Relaxed crystal structures

NaLa3Zn4Sn4 (P-6m2), relaxed in PBEsol:
{"group": "P-6m2", "cell": {"a": 4.624, "c": 15.54}, "sites": [["La", "1a", 0, 0, 0], ["La", "2g", 0, 0, 0.2627], ["Na", "1b", 0, 0, 0.5], ["Zn", "2h", "1/3", "2/3", 0.1044], ["Sn", "2i", "2/3", "1/3", 0.1374], ["Sn", "2h", "1/3", "2/3", 0.3953], ["Zn", "2i", "2/3", "1/3", 0.3645]]}
